Relaxed structures: amorphous SiO2/HfO2 with an oxide layer of 50% La and 50% Yb

Each slab has the added oxide between SiO2 below and HfO2 above. Learned potentials melted, quenched and relaxed it. DFT then relaxed only its middle, for up to 12 steps.

A slab (Hf24La4O108Si24Yb4), relaxed in r2SCAN:
164
Lattice="10.5 0 0 0 10.5 0 0 0 29" pbc="T T F"
O 0.8 4.905 5.096
O 2.121 7.28 5.08
O 0.813 2.128 5.442
O 3.674 9.359 5.386
O 4.831 1.484 5.49
O 10.127 7.461 5.452
O 3.021 3.514 5.557
Si 0.868 6.426 5.664
O 6.137 9.443 5.721
Si 1.425 3.586 5.845
O 0.05 10.174 5.855
Si 4.831 10.38 5.964
Si 3.241 7.932 6.052
Si 4.372 2.923 6.246
O 5.405 4.219 6.23
O 4.287 6.705 6.237
Si 9.913 8.779 6.405
O 6.742 6.724 6.473
Si 0.687 0.964 6.592
O 8.355 8.876 6.635
Si 6.857 8.357 6.717
Si 5.452 5.758 6.844
O 2.126 0.716 7.334
O 1.055 6.288 7.283
O 1.073 3.748 7.42
O 2.691 8.242 7.57
O 4.603 10.493 7.556
O 10.264 1.556 7.815
O 4.023 2.496 7.789
O 0.096 8.623 7.867
Si 3.498 0.993 8.187
Si 1.317 7.613 8.173
O 6.269 8.581 8.203
O 5.309 5.519 8.45
Si 0.381 2.865 8.575
O 9.702 3.891 9.093
O 6.746 0.382 9.491
O 6.684 3.02 9.57
Si 6.137 4.625 9.596
O 7.531 5.463 9.577
O 1.495 7.278 9.713
Si 6.331 9.283 9.682
O 3.414 0.84 9.759
O 1.382 2.599 9.792
Si 8.938 4.861 10.13
Si 7.444 1.653 10.197
O 9.053 1.448 10.447
O 4.84 9.298 10.419
O 9.7 6.289 10.455
O 7.419 8.53 10.569
O 5.28 4.858 10.949
Si 0.762 6.469 10.926
Si 3.768 10.368 11.019
O 1.302 4.955 11.117
Si 1.66 3.361 11.223
La 0.024 10.121 11.342
O 3.235 3.278 11.515
O 8.596 4.177 11.522
O 2.325 10.003 11.648
O 7.107 1.601 11.839
O 0.845 7.5 12.126
O 4.561 0.725 12.21
Si 4.395 4.227 12.18
Yb 7.744 7.193 12.156
O 0.785 2.532 12.292
Yb 9.215 2.581 12.651
Si 5.807 1.615 12.777
O 9.053 8.777 12.768
O 5.359 3.138 12.907
O 5.922 7.561 13.082
O 3.843 5.167 13.305
O 9.465 0.633 13.444
O 9.041 6.023 13.566
Si 9.166 9.685 14.103
Yb 1.203 7.45 14.194
O 3.251 7.536 14.243
O 6.143 1.19 14.281
Si 4.865 7.841 14.264
Si 9.837 5.166 14.649
O 0.97 5.353 14.647
La 3.346 1.236 14.665
O 9.453 3.527 14.685
O 4.836 9.435 14.688
O 0.118 9.288 14.807
O 7.955 9.468 15.144
O 4.071 3.16 15.592
La 3.502 5.351 15.611
O 5.389 6.961 15.568
Hf 6.225 10.319 15.789
O 9.448 5.836 16.092
O 1.963 0.603 16.313
O 1.038 7.534 16.498
Hf 8.959 2.706 16.561
O 4.615 0.799 16.677
O 7.449 3.949 16.693
O 7.272 1.363 16.779
La 7.295 6.347 16.787
Hf 0.597 9.632 16.781
O 9.759 0.737 16.893
Yb 5.535 2.878 17.098
Hf 0.457 5.885 17.565
O 10.112 3.851 17.655
O 2.154 4.815 17.727
O 5.354 5.068 17.692
O 6.5 9.574 17.712
O 9.431 9 18.027
O 2.206 9.377 18.035
Hf 8.253 0.252 18.242
Hf 3.115 0.766 18.159
O 4.071 2.519 18.637
O 9.256 6.113 18.747
O 1.66 1.791 18.946
O 8.562 2.141 18.871
O 6.815 7.225 19.072
O 0.968 7.069 19.237
Hf 2.382 3.588 19.358
Hf 9.173 3.962 19.496
Hf 5.554 5.655 19.523
O 4.277 7.405 19.504
Hf 5.806 8.878 19.491
Hf 9.67 7.97 19.7
Hf 2.439 8.331 19.663
O 4.003 9.999 19.823
O 7.359 4.703 20.036
O 7.585 9.847 20.027
O 0.555 4.438 20.061
O 3.898 4.758 20.125
O 0.552 9.396 20.14
O 2.269 3.348 21.665
O 9.268 3.345 21.669
O 5.767 3.35 21.667
O 2.269 8.597 21.681
O 5.767 8.598 21.681
O 9.268 8.594 21.679
O 2.269 0.623 21.868
O 5.772 0.623 21.87
O 9.269 0.617 21.873
O 2.268 5.875 21.865
O 5.774 5.875 21.87
O 9.271 5.873 21.866
Hf 0.519 4.76 22.151
Hf 4.02 4.763 22.151
Hf 7.521 4.76 22.154
Hf 0.52 10.008 22.164
Hf 4.019 10.01 22.164
Hf 7.518 10.008 22.166
Hf 2.27 2.099 23.25
Hf 5.77 2.098 23.251
Hf 9.27 2.094 23.253
Hf 2.27 7.341 23.26
Hf 5.771 7.343 23.262
Hf 9.271 7.341 23.26
O 0.522 3.389 23.621
O 4.016 3.391 23.621
O 7.515 3.387 23.623
O 0.52 8.636 23.636
O 4.018 8.636 23.636
O 7.515 8.635 23.637
O 7.52 0.949 23.686
O 0.52 0.95 23.682
O 4.02 0.951 23.681
O 0.519 6.194 23.681
O 4.019 6.196 23.68
O 7.525 6.194 23.684

A slab (Hf24La4O108Si24Yb4), relaxed in r2SCAN:
164
Lattice="10.5 0 0 0 10.5 0 0 0 29" pbc="T T F"
O 8.537 1.519 5.13
O 7.318 6.586 5.232
O 7.627 9.33 5.166
O 8.149 4.062 5.405
O 9.685 7.836 5.362
O 0.241 3.421 5.473
O 1.026 5.926 5.636
Si 9.214 2.897 5.789
O 5.529 4.662 5.777
Si 8.112 7.9 5.796
Si 7.677 0.293 5.861
O 2.837 4.144 6.024
Si 7.079 5.138 5.966
Si 0.442 7.311 6.215
O 6.146 0.677 6.294
Si 1.261 4.443 6.274
O 1.574 8.473 6.481
Si 4.309 4.074 6.702
O 4.557 2.524 7.015
O 8.451 0.153 7.278
O 9.367 2.627 7.387
O 7.882 7.853 7.417
Si 5.653 1.527 7.613
O 7.405 5.312 7.558
O 10.353 6.924 7.665
O 3.285 7.091 7.778
O 0.984 4.418 7.893
Si 2.449 8.462 7.864
Si 8.473 1.536 8.147
O 4.376 4.827 8.137
O 7.002 2.208 8.216
O 3.362 9.729 8.212
Si 7.291 6.694 8.406
O 5.745 7.101 8.555
Si 4.351 6.326 8.713
O 4.973 1.173 9.086
Si 0.054 7.487 9.168
O 1.465 8.306 9.173
Si 0.851 4.581 9.505
O 9.009 0.878 9.59
O 8.172 6.556 9.723
O 9.572 8.694 9.665
O 0.347 6.089 9.965
O 2.294 4.252 10.122
O 10.354 3.553 10.294
O 4.015 6.203 10.268
Si 8.843 9.958 10.415
Si 4.754 1.969 10.533
La 2.84 9.964 10.546
O 4.811 3.606 10.588
O 7.27 9.662 10.666
Si 3.647 4.723 10.863
O 3.29 1.558 11.05
Si 8.187 6.294 11.305
O 5.924 1.298 11.492
O 4.766 9.306 11.546
O 8.496 4.766 11.655
Si 6.114 10.149 11.746
Si 9.681 3.66 11.784
O 6.684 6.498 11.84
O 9.515 9.894 11.941
O 9.304 7.189 12.092
O 1.228 8.488 12.178
O 9.098 2.323 12.396
O 3.329 5.115 12.38
Si 10.173 8.544 12.653
O 0.145 4.347 12.935
O 5.906 4.229 13.205
Si 6.272 5.825 13.255
O 6.714 10.139 13.274
Yb 2.114 4.203 13.691
La 2.883 7.72 13.748
Yb 7.873 1.38 13.752
O 3.274 10.45 13.83
O 5.055 6.719 13.872
O 3.813 2.732 14.015
Yb 9.779 5.986 14.245
O 10.015 8.23 14.237
O 1.479 2.095 14.375
O 7.426 6.01 14.393
Si 2.93 1.364 14.503
Si 5.262 3.422 14.491
O 1.514 6.005 14.532
O 6.17 2.127 14.8
La 5.44 10.165 15.451
O 8.86 1.417 15.629
O 4.923 4.57 15.593
Yb 10.401 2.733 15.698
O 9.412 4.568 15.772
O 6.699 8.308 15.787
Hf 5.754 6.582 15.85
O 4.014 8.068 15.891
O 3.374 1.137 16.052
La 8.579 8.367 17.097
O 7.241 6.157 17.282
O 7.132 10.394 17.391
O 2.095 3.192 17.544
O 9.946 2.914 17.734
O 7.409 3.063 17.651
O 4.756 6.381 17.699
O 9.896 6.411 17.668
O 9.857 10.272 17.667
Hf 8.651 4.736 17.775
O 4.582 10.087 17.763
Hf 8.492 1.314 17.883
O 4.588 3.047 17.939
Hf 3.534 8.223 17.856
Hf 3.418 1.399 18.045
O 2.257 6.627 18.067
Hf 3.354 4.761 18.184
O 2.035 9.421 18.162
O 7.135 8.275 19.1
Hf 0.776 3.015 19.248
Hf 6.129 3.059 19.249
Hf 0.611 6.404 19.224
Hf 6.155 6.5 19.224
Hf 0.551 10.12 19.234
Hf 6.061 10.058 19.18
O 1.87 1.29 19.295
O 7.238 4.827 19.444
O 7.184 1.274 19.485
O 1.933 4.693 19.583
O 9.897 4.724 19.615
O 4.607 8.219 19.635
O 4.667 1.238 19.701
O 9.857 1.334 19.714
O 4.675 4.825 19.718
O 10.274 8.251 19.679
O 5.846 3.019 21.331
O 5.844 6.524 21.334
O 5.844 10.03 21.329
O 0.599 3.014 21.352
O 0.597 6.519 21.355
O 0.599 10.021 21.353
O 3.317 3.022 21.535
O 8.572 3.016 21.539
O 3.315 6.523 21.531
O 8.572 6.52 21.542
O 3.315 10.023 21.533
O 8.571 10.019 21.537
Hf 4.434 1.273 21.814
Hf 9.689 1.268 21.834
Hf 4.433 4.773 21.815
Hf 9.686 4.768 21.836
Hf 4.432 8.274 21.812
Hf 9.688 8.271 21.836
Hf 1.853 3.019 22.934
Hf 7.094 3.017 22.92
Hf 1.854 6.52 22.934
Hf 7.095 6.521 22.921
Hf 1.854 10.02 22.934
Hf 7.095 10.021 22.918
O 0.558 1.272 23.311
O 5.802 1.277 23.29
O 0.557 4.77 23.311
O 3.001 4.772 23.349
O 5.801 4.774 23.288
O 0.558 8.272 23.311
O 5.802 8.28 23.284
O 3.003 1.269 23.351
O 8.244 1.267 23.353
O 8.241 4.767 23.352
O 3.002 8.27 23.35
O 8.242 8.271 23.354

A slab (Hf24La4O108Si24Yb4), relaxed in r2SCAN:
164
Lattice="10.5 0 0 0 10.5 0 0 0 29" pbc="T T F"
O 0.289 7.352 5.175
O 8.168 8.371 5.174
O 7.539 0.433 5.334
O 5.524 9.154 5.305
O 8.546 5.795 5.383
O 2.95 8.216 5.38
O 7.878 3.098 5.709
Si 9.219 7.242 5.708
Si 7.068 9.426 5.776
O 3.415 0.221 6.036
Si 4.06 9.236 6.035
O 9.895 1.526 6.103
O 10.325 4.081 6.08
Si 1.636 7.568 6.102
Si 8.265 1.59 6.211
O 1.94 2.366 6.229
Si 8.732 4.411 6.202
Si 0.412 2.685 6.645
O 2.099 6.208 6.875
Si 2.875 1.327 7.08
O 9.375 7.399 7.326
O 1.203 8.597 7.292
O 7.112 9.356 7.408
O 4.313 8.902 7.586
O 4.19 2.051 7.726
O 8.316 4.594 7.746
O 7.849 1.303 7.79
O 9.588 9.929 8.039
Si 10.303 8.498 8.089
O 1.874 0.763 8.27
O 0.317 2.795 8.274
O 5.764 4.244 8.275
O 3.12 4.274 8.3
Si 2.657 5.803 8.349
Si 8.041 10.284 8.375
Si 4.426 3.384 8.628
O 3.954 6.67 8.805
Si 7.218 4.621 8.934
Si 0.796 1.544 9.148
Si 4.339 8.239 9.081
O 1.476 5.987 9.446
O 7.263 6.031 9.63
O 10.383 8 9.626
O 3.185 9.069 9.916
O 7.793 9.99 9.88
O 7.546 3.457 10.04
O 5.597 8.215 10.041
O 4.353 2.878 10.138
Yb 7.615 7.932 10.333
Si 0.771 6.937 10.544
O 0.401 1.3 10.627
O 10.204 6.179 11.449
O 1.813 7.681 11.535
Si 2.806 8.978 11.498
Si 4.248 3.491 11.639
Si 7.327 3.625 11.633
O 9.983 9.607 11.77
O 3.392 4.823 11.855
O 5.782 4.026 11.995
O 2.031 10.347 11.961
Si 0.478 0.352 12.09
O 8.145 4.865 12.236
O 7.719 2.261 12.361
O 7.937 7.987 12.388
O 3.709 2.32 12.578
O 3.993 8.905 12.581
Si 9.655 5.293 12.709
La 5.017 6.541 12.774
Si 8.916 9.128 12.927
O 0.054 4.005 13.043
O 8.078 10.439 13.387
O 0.157 0.973 13.5
Yb 4.073 0.516 13.647
Si 7.443 1.395 13.704
O 5.915 1.247 14.053
La 2.239 3.981 14.06
O 9.441 5.995 14.133
O 9.717 8.845 14.31
O 3.569 5.955 14.41
O 5.971 7.301 14.638
O 8.467 1.919 14.891
O 2.718 1.671 14.953
Hf 9.567 0.178 15.316
Yb 9.359 3.925 15.253
La 8.108 7.266 15.58
O 3.734 9.979 15.725
O 0.838 4.313 15.762
Si 2.505 0.531 16.045
O 7.72 4.969 15.999
La 4.162 7.406 16.039
O 7.96 9.8 16.022
O 1.007 10.362 16.04
O 9.391 3.468 17.532
O 9.56 0.753 17.584
O 2.676 0.882 17.649
O 5.933 8.738 17.642
O 2.838 6.144 17.702
O 5.813 6.121 17.706
O 9.409 6.092 17.719
O 9.615 8.735 17.748
O 2.748 3.546 17.797
O 5.98 3.561 17.848
O 2.55 8.839 17.84
O 6.022 0.734 17.903
Yb 0.85 4.705 17.854
Hf 7.757 4.69 17.993
Hf 7.719 9.974 18.014
Hf 0.732 9.864 18.176
Hf 4.36 9.979 18.192
Hf 4.33 4.66 18.306
Hf 9.532 2.13 19.182
Hf 2.547 2.205 19.32
Hf 6.092 2.152 19.334
Hf 9.546 7.321 19.285
Hf 2.518 7.358 19.336
Hf 6.04 7.362 19.302
O 0.761 3.176 19.393
O 7.763 8.474 19.402
O 7.839 3.228 19.509
O 0.78 8.474 19.611
O 4.321 8.495 19.569
O 0.827 0.699 19.68
O 7.881 0.722 19.701
O 4.317 3.232 19.74
O 0.844 6.009 19.69
O 7.717 5.963 19.703
O 4.216 0.72 19.755
O 4.295 5.979 19.831
O 2.553 1.883 21.412
O 6.049 1.88 21.411
O 9.552 1.878 21.411
O 2.545 7.131 21.407
O 6.052 7.128 21.409
O 9.554 7.128 21.409
O 2.55 4.605 21.602
O 6.052 4.603 21.602
O 9.552 4.6 21.598
O 2.552 9.857 21.603
O 6.051 9.853 21.601
O 9.552 9.852 21.6
Hf 0.802 0.473 21.894
Hf 4.302 0.473 21.895
Hf 7.802 0.47 21.893
Hf 0.8 5.722 21.891
Hf 4.301 5.72 21.89
Hf 7.803 5.72 21.891
Hf 2.551 3.137 22.995
Hf 6.051 3.135 22.994
Hf 9.552 3.136 22.993
Hf 2.55 8.385 22.991
Hf 6.051 8.385 22.991
Hf 9.552 8.385 22.992
O 0.802 1.845 23.366
O 4.302 1.846 23.367
O 7.801 1.844 23.363
O 0.799 4.287 23.42
O 4.301 4.287 23.42
O 7.803 4.286 23.421
O 0.801 7.094 23.365
O 4.297 7.095 23.358
O 7.803 7.094 23.361
O 0.8 9.536 23.421
O 4.302 9.535 23.42
O 7.801 9.535 23.42

A slab (Hf24La4O108Si24Yb4), relaxed in r2SCAN:
164
Lattice="10.5 0 0 0 10.5 0 0 0 29" pbc="T T F"
O 8.62 4.161 5.066
O 0.747 5.16 5.224
O 5.714 4.137 5.258
O 2.702 7.331 5.351
O 5.277 7.773 5.538
O 3.892 2.138 5.686
Si 7.195 4.681 5.736
O 7.341 6.293 5.675
Si 10.064 4.243 5.886
Si 2.022 5.938 5.941
O 3.81 9.864 5.863
O 3.202 4.806 5.974
Si 4.367 3.67 6.109
Si 3.845 8.242 6.106
O 0.061 2.708 6.235
O 7.486 8.92 6.324
Si 6.628 7.547 6.392
O 9.301 0.423 6.504
Si 3.911 0.792 6.644
O 9.757 8.275 7.237
Si 8.727 9.537 7.155
O 7.202 4.192 7.274
O 9.688 4.899 7.337
O 1.394 6.51 7.323
Si 9.943 1.676 7.359
O 5.21 1.019 7.64
O 2.667 0.768 7.655
O 4.679 3.568 7.698
O 3.847 7.892 7.71
O 6.277 7.185 7.959
Si 0.535 7.675 8.044
Si 8.517 4.153 8.194
O 8.979 2.593 8.311
O 1.433 8.998 8.288
O 0.371 0.977 8.49
Si 5.148 2.332 8.627
O 8.257 10.079 8.606
Si 1.675 0.043 8.692
Si 4.896 7.31 8.816
O 6.465 2.459 9.536
O 0.103 7.126 9.514
O 5.242 8.799 9.451
O 3.944 2.247 9.744
O 8.274 4.266 9.791
O 4.451 6.397 10.069
O 2.295 0.215 10.164
Si 8.424 10.262 10.199
Si 7.806 2.769 10.407
O 8.596 1.333 10.536
O 9.679 9.33 10.588
Si 3.414 1.198 10.837
Si 9.863 7.712 10.853
Si 5.563 9.381 10.877
O 7.125 9.729 11.045
O 4.726 0.238 11.217
O 8.556 6.909 11.216
Si 4.479 6.667 11.743
O 4.817 8.339 11.91
O 7.682 3.149 11.986
O 0.321 7.699 12.212
O 2.953 1.63 12.304
O 5.779 6.008 12.425
O 10.338 2.622 12.667
O 3.245 6.319 12.685
Yb 7.745 6.203 13.016
O 1.784 9.852 12.989
Si 8.854 2.945 13.147
Si 0.472 8.962 13.232
O 9.753 10.046 13.332
Yb 3.89 10.11 13.284
Yb 1.208 1.429 13.648
O 8.893 4.421 13.865
O 6.015 10.037 13.935
O 7.978 8.072 14.105
O 8.274 1.84 14.241
Hf 7.951 10.132 14.401
La 0.835 5.219 14.645
O 0.681 8.249 14.75
La 4.575 6.369 14.836
O 3.855 8.616 14.779
O 1.807 3.088 14.962
O 4.776 3.858 15.115
O 6.879 5.73 15.064
O 3.812 0.834 15.178
O 0.739 0.391 15.573
La 6.977 3.562 15.715
Si 0.346 9.342 15.921
Hf 5.128 9.666 15.864
Hf 3.541 2.661 15.962
O 9.189 9.42 16.024
O 2.53 5.843 16.098
Yb 7.942 7.291 16.1
O 6.858 0.344 16.176
O 9.738 5.88 16.176
O 5.949 7.948 16.383
O 5.152 2.333 17.442
La 9.78 1.014 17.459
O 0.88 9.179 17.458
O 7.985 2.469 17.662
O 2.953 3.464 17.766
O 7.537 5.241 17.883
O 4.795 10.031 17.886
O 0.76 4.356 17.997
O 4.795 5.232 18.146
Hf 2.589 5.607 18.054
Hf 6.373 0.821 18.176
Hf 9.77 5.743 18.171
O 8.811 7.534 18.218
O 8.124 10.351 18.393
O 3.229 7.468 18.708
Si 6.221 5.744 18.759
O 0.889 6.702 18.87
Hf 4.462 3.191 19.289
O 6.236 7.293 19.28
O 10.002 2.213 19.44
Hf 1.244 8.592 19.357
Hf 4.545 8.735 19.437
Hf 1.379 3.109 19.529
Hf 8.113 3.24 19.535
Hf 8.069 8.765 19.522
O 2.955 1.972 19.748
O 6.327 2.145 19.712
O 9.448 4.753 19.935
O 2.794 4.623 19.973
O 6.373 4.648 19.988
O 9.965 9.468 19.96
O 2.821 9.678 19.985
O 6.286 9.835 19.974
O 1.075 3.365 21.6
O 4.573 3.37 21.598
O 8.082 3.365 21.6
O 1.078 8.614 21.608
O 4.577 8.619 21.606
O 8.086 8.614 21.609
O 1.073 0.642 21.803
O 4.575 0.644 21.797
O 8.078 0.64 21.802
O 1.076 5.893 21.801
O 4.578 5.897 21.793
O 8.078 5.893 21.798
Hf 2.827 4.782 22.082
Hf 6.326 4.783 22.081
Hf 9.827 4.78 22.086
Hf 2.824 10.031 22.09
Hf 6.325 10.031 22.09
Hf 9.827 10.028 22.094
Hf 1.074 2.12 23.188
Hf 4.574 2.12 23.182
Hf 8.076 2.117 23.186
Hf 1.077 7.365 23.192
Hf 4.579 7.366 23.188
Hf 8.08 7.364 23.191
O 2.825 0.974 23.613
O 6.323 0.974 23.61
O 9.824 0.972 23.616
O 2.824 3.415 23.556
O 6.323 3.414 23.552
O 9.825 3.413 23.562
O 2.831 6.22 23.61
O 6.327 6.22 23.609
O 9.826 6.218 23.614
O 2.826 8.662 23.564
O 6.328 8.662 23.562
O 9.83 8.661 23.571

A slab (Hf24La4O108Si24Yb4), relaxed in r2SCAN:
164
Lattice="10.5 0 0 0 10.5 0 0 0 29" pbc="T T F"
O 6.755 5.609 5.038
O 3.919 6.022 5.028
O 9.316 6.219 5.045
O 10.026 8.776 5.044
O 8.464 3.611 5.212
O 1.366 6.71 5.211
O 8.96 0.891 5.427
Si 8.218 5.173 5.611
Si 10.4 7.28 5.612
O 2.693 2.35 5.725
Si 5.292 5.45 5.711
O 5.055 3.831 5.779
O 0.951 0.298 5.892
Si 9.948 10.167 5.895
Si 8.991 2.382 6.131
Si 2.692 6.386 6.062
O 4.995 1.237 6.419
Si 4.161 2.634 6.397
O 0.071 2.704 6.404
Si 1.38 1.749 6.49
O 3.12 7.67 6.956
O 5.299 9.043 7.031
O 5.401 6.365 7.078
O 2.547 5.173 7.155
O 8.339 5.241 7.23
O 10.437 7.407 7.243
O 9.418 9.768 7.393
Si 5.199 0.071 7.545
O 8.08 2.36 7.485
Si 4.609 7.704 7.614
O 3.86 3.095 7.919
O 1.715 1.569 8.054
Si 9.597 8.398 8.243
O 6.625 0.3 8.253
O 3.906 0.121 8.524
Si 3.162 4.442 8.483
O 8.208 7.57 8.512
Si 7.448 1.585 8.738
Si 8.342 5.941 8.671
Si 2.575 0.741 9.204
O 4.967 7.639 9.186
O 4.271 5.203 9.348
O 1.764 4.281 9.35
O 9.742 5.538 9.37
O 6.946 5.584 9.427
O 6.41 2.537 9.562
O 10.24 8.518 9.704
O 1.772 9.943 9.697
O 8.599 1.119 9.778
Si 5.482 6.203 9.783
Si 0.344 4.581 10.108
O 9.993 3.247 10.378
O 2.969 1.528 10.579
Si 1.045 8.845 10.607
O 1.961 7.509 10.843
Si 9.123 2.061 11.007
Si 6.212 2.614 11.176
O 5.519 6.447 11.381
O 0.721 5.287 11.518
O 5.378 3.891 11.588
O 5.323 1.349 11.745
O 7.732 2.507 11.789
Si 3.637 1.135 12.047
O 10.091 1.266 11.97
Si 1.914 6.288 11.951
O 3.276 5.421 12.089
O 0.632 9.381 12.078
Si 4.876 5.256 12.299
O 3.651 10.076 12.488
Si 10.104 10.403 12.873
O 8.639 9.787 12.952
La 6.404 9.891 12.969
O 3.086 2.025 13.262
O 1.672 6.972 13.385
O 5.444 5.294 13.772
O 5.169 8.197 13.885
Yb 3.051 8.621 14.055
O 0.33 0.411 14.232
O 6.319 0.551 14.941
La 1.873 1.632 15.145
O 10.192 4.711 15.152
Hf 5.657 6.668 15.172
Yb 1.006 6.403 15.355
O 3.578 6.709 15.532
O 7.674 6.475 15.573
O 3.436 10.194 15.565
O 1.564 8.419 15.776
O 8.681 9.672 15.928
Yb 8.157 1.182 16.268
O 7.664 3.313 16.418
Hf 8.808 4.934 16.426
O 6.094 8.425 16.417
Hf 5.319 10.255 16.451
O 5.475 5.446 16.803
Hf 8.135 8.132 16.796
O 9.78 6.819 17.041
O 1.737 5.472 17.102
O 1.197 0.537 17.325
Hf 3.655 5.959 17.404
Hf 2.242 9.385 17.35
O 6.458 1.02 17.551
O 3.956 0.203 17.937
Yb 6.139 3.565 17.956
O 9.221 1.113 18.137
O 9.934 4.346 18.123
O 3.806 7.871 18.108
O 3.949 4.037 18.221
O 7.469 5.211 18.637
Hf 0.439 6.136 18.621
O 1.311 7.926 18.625
O 7.67 8.631 18.673
Hf 0.352 0.838 19.265
O 2.042 2.15 19.606
O 7.263 2.8 19.597
O 2.093 9.91 19.648
La 7.672 0.459 19.715
O 2.214 5.769 19.687
Hf 3.616 0.671 19.822
Hf 8.809 4.01 19.777
Hf 3.017 3.838 19.916
Hf 3.018 7.821 19.93
La 6.963 7.026 19.988
O 9.718 5.911 20.284
O 4.657 6.329 20.328
O 9.853 9.971 20.287
O 9.957 2.449 20.359
O 4.504 2.501 20.36
O 4.592 9.444 20.391
O 3.283 0.777 21.976
O 8.533 0.782 21.974
O 3.286 4.278 21.976
O 8.536 4.283 21.975
O 3.288 7.783 21.979
O 8.54 7.775 21.977
O 0.557 0.776 22.169
O 5.807 0.778 22.173
O 0.561 4.278 22.172
O 5.811 4.279 22.17
O 0.566 7.777 22.17
O 5.813 7.776 22.172
Hf 4.693 2.528 22.46
Hf 9.944 2.528 22.457
Hf 4.697 6.027 22.46
Hf 9.946 6.028 22.46
Hf 4.694 9.526 22.461
Hf 9.946 9.525 22.456
Hf 2.029 0.776 23.558
Hf 7.278 0.778 23.558
Hf 2.029 4.275 23.56
Hf 7.28 4.278 23.559
Hf 2.032 7.776 23.561
Hf 7.282 7.776 23.56
O 3.32 2.527 23.928
O 8.57 2.53 23.926
O 3.323 6.025 23.929
O 8.574 6.027 23.932
O 3.323 9.528 23.934
O 8.572 9.529 23.924
O 0.88 2.525 23.986
O 6.13 2.529 23.987
O 0.882 6.027 23.99
O 6.133 6.027 23.989
O 0.881 9.525 23.985
O 6.132 9.526 23.987

A slab (Hf24La4O108Si24Yb4), relaxed in r2SCAN:
164
Lattice="10.5 0 0 0 10.5 0 0 0 29" pbc="T T F"
O 9.346 1.275 5.146
O 10.116 6.56 5.132
O 10.09 9.16 5.062
O 9.196 4.045 5.278
O 2.081 8.043 5.372
Si 0.441 7.893 5.643
O 7.469 5.895 5.812
Si 9.2 10.285 5.838
Si 9.087 5.543 5.923
O 7.614 9.796 5.934
O 4.703 9.292 5.962
O 5.853 1.203 6.128
Si 9.341 2.633 6.067
O 4.55 5.86 6.119
Si 3.198 8.731 6.444
Si 6.062 10.117 6.473
O 5.995 3.833 6.589
Si 6.083 5.442 6.585
O 8.076 2.392 7.047
O 0.166 2.857 6.969
O 2.293 9.936 7.038
Si 6.465 2.39 7.071
O 10.027 10.475 7.243
Si 3.392 6.002 7.32
O 0.282 7.858 7.285
O 1.754 5.787 7.386
O 9.614 5.577 7.5
O 3.493 7.612 7.597
Si 1.002 10.329 7.938
O 6.267 6.156 8.028
Si 0.398 6.431 8.095
O 6.15 9.936 8.09
O 3.85 4.76 8.29
O 1.461 1.271 8.519
Si 0.568 2.601 8.511
O 6.029 2.026 8.589
Si 6.202 0.557 9.257
O 9.645 2.327 9.303
O 1.202 3.838 9.293
O 0.865 9.52 9.341
Si 6.648 5.862 9.637
O 0.519 6.384 9.67
O 7.697 0.43 9.876
Si 3.959 4.511 9.909
O 3.888 2.941 10.328
O 7.731 4.743 10.253
O 5.271 5.354 10.296
O 7.213 7.23 10.26
O 5.075 0.482 10.399
Si 8.834 1.482 10.385
Si 1.216 5.065 10.355
O 2.764 5.34 10.63
O 9.381 8.56 10.618
Si 0.086 9.603 10.752
O 9.911 0.553 11.165
Si 4.146 1.601 11.255
O 7.925 2.408 11.376
Si 8.199 7.815 11.419
O 2.818 0.721 11.648
Si 7.696 3.992 11.727
O 0.387 4.82 11.667
O 1.055 9.29 12.002
O 8.975 6.711 12.38
O 5.005 1.935 12.535
O 6.345 4.377 12.482
O 7.399 8.697 12.468
Si 2.381 10.011 12.677
Si 9.956 5.458 12.831
O 8.831 4.253 12.897
La 6.633 0.45 13.026
O 3.44 8.876 13.046
O 3.889 5.109 13.463
Si 5.444 4.894 13.745
O 1.78 0.18 14.075
O 0.353 5.84 14.072
O 8.29 1.624 14.154
O 5.822 6.49 14.245
Yb 3.661 7.09 14.183
Yb 7.837 7.572 14.695
O 7.691 9.706 14.794
La 9.847 10.486 14.813
O 4.701 0.466 15.023
O 5.913 4.063 15.056
Yb 8.074 3.409 15.325
O 8.278 5.61 15.436
Hf 2.903 0.548 15.723
O 9.765 8.224 15.977
O 3.402 7.111 16.21
La 10.481 5.762 16.349
O 9.951 3.352 16.356
La 6.411 0.047 16.463
O 2.247 2.223 16.523
Yb 6.024 5.742 16.52
O 6.802 7.767 16.53
O 7.11 2.2 16.831
O 10.424 0.233 17.039
O 2.529 9.651 16.978
Hf 0.123 2.088 17.756
O 1.644 4.688 17.881
O 7.472 4.695 17.882
O 4.816 4.319 18.029
Hf 3.322 8.104 18.025
Hf 10.055 8.779 17.995
O 5.11 9.401 18.062
O 8.096 9.705 18.051
Hf 2.971 3.127 18.224
O 5.108 6.913 18.172
O 1.04 7.375 18.314
O 4.495 1.718 18.38
Hf 6.342 2.956 18.469
O 8.754 7.163 18.56
Hf 6.797 8.081 18.583
O 9.116 1.988 19.001
O 1.552 2.158 19.084
Hf 8.217 5.468 19.612
Hf 1.471 5.674 19.603
Hf 4.83 0.121 19.677
Hf 8.343 0.351 19.739
O 6.581 1.39 19.683
Hf 4.831 5.617 19.707
O 3.165 6.78 19.664
O 10.103 4.849 19.926
O 9.917 9.52 19.922
O 6.637 6.691 20.043
O 3.298 9.44 19.974
O 3.112 4.272 20.074
O 6.553 4.155 20.159
O 6.587 9.444 20.16
O 1.338 0.181 21.763
O 4.849 0.176 21.768
O 8.349 0.18 21.765
O 1.333 5.429 21.761
O 4.848 5.426 21.762
O 8.337 5.431 21.763
O 1.343 8.155 21.95
O 1.338 2.905 21.954
O 4.841 2.9 21.952
O 8.338 2.904 21.956
O 4.846 8.153 21.955
O 8.344 8.154 21.96
Hf 3.09 4.019 22.241
Hf 6.59 4.023 22.246
Hf 10.087 4.024 22.244
Hf 3.094 9.271 22.247
Hf 6.597 9.271 22.25
Hf 10.094 9.275 22.247
Hf 1.339 1.438 23.346
Hf 4.842 1.438 23.347
Hf 8.341 1.438 23.347
Hf 1.34 6.689 23.34
Hf 4.843 6.685 23.344
Hf 8.343 6.686 23.348
O 3.091 0.147 23.714
O 6.598 0.148 23.718
O 10.094 0.147 23.721
O 3.09 5.396 23.706
O 6.592 5.396 23.72
O 10.088 5.397 23.716
O 3.09 2.587 23.772
O 6.587 2.589 23.776
O 10.089 2.59 23.774
O 3.091 7.836 23.772
O 6.591 7.838 23.777
O 10.097 7.839 23.774
